Relaxed structures: Nb6PdGa

The Ga and Pd atoms of Nb6PdGa were arranged in different patterns on the sites that they share. All patterns used one cell of 24 atoms with 6 of these sites, and the atoms and the lattice relaxed.

Nb6PdGa (R-3), relaxed in r2SCAN (VASP):
{"group": "R-3", "cell": {"a": 7.301, "c": 8.951}, "sites": [["Ga", "3b", 0, 0, 0.5], ["Nb", "18f", 0.002, 0.251, 0.7511], ["Pd", "3a", 0, 0, 0]]}

Nb6PdGa (R-3), relaxed in PBEsol (GPAW):
{"group": "R-3", "cell": {"a": 7.243, "c": 8.871}, "sites": [["Ga", "3b", 0, 0, 0.5], ["Nb", "18f", 0.0021, 0.2511, 0.7512], ["Pd", "3a", 0, 0, 0]]}

Nb6PdGa (P3), relaxed in PBEsol (GPAW):
{"group": "P3", "cell": {"a": 7.246, "c": 8.858}, "sites": [["Ga", "1a", 0, 0, 0.3331], ["Ga", "1a", 0, 0, 0.838], ["Ga", "1c", "2/3", "1/3", 0.1617], ["Nb", "3d", 0.0001, 0.7583, 0.5853], ["Nb", "3d", 0.0763, 0.6663, 0.2519], ["Nb", "3d", 0.0804, 0.4124, 0.7546], ["Nb", "3d", 0.2511, 0.0028, 0.088], ["Nb", "3d", 0.4141, 0.0853, 0.4099], ["Nb", "3d", 0.4148, 0.3339, 0.9105], ["Pd", "1b", "1/3", "2/3", 0.0022], ["Pd", "1b", "1/3", "2/3", 0.5026], ["Pd", "1c", "2/3", "1/3", 0.662]]}

Nb6PdGa (P-3), relaxed in PBEsol (GPAW):
{"group": "P-3", "cell": {"a": 7.252, "c": 8.844}, "sites": [["Ga", "1a", 0, 0, 0], ["Ga", "2d", "1/3", "2/3", 0.1613], ["Nb", "6g", 0.0054, 0.7522, 0.2471], ["Nb", "6g", 0.0771, 0.6692, 0.9164], ["Nb", "6g", 0.0876, 0.4273, 0.4132], ["Pd", "1b", 0, 0, 0.5], ["Pd", "2d", "1/3", "2/3", 0.6688]]}
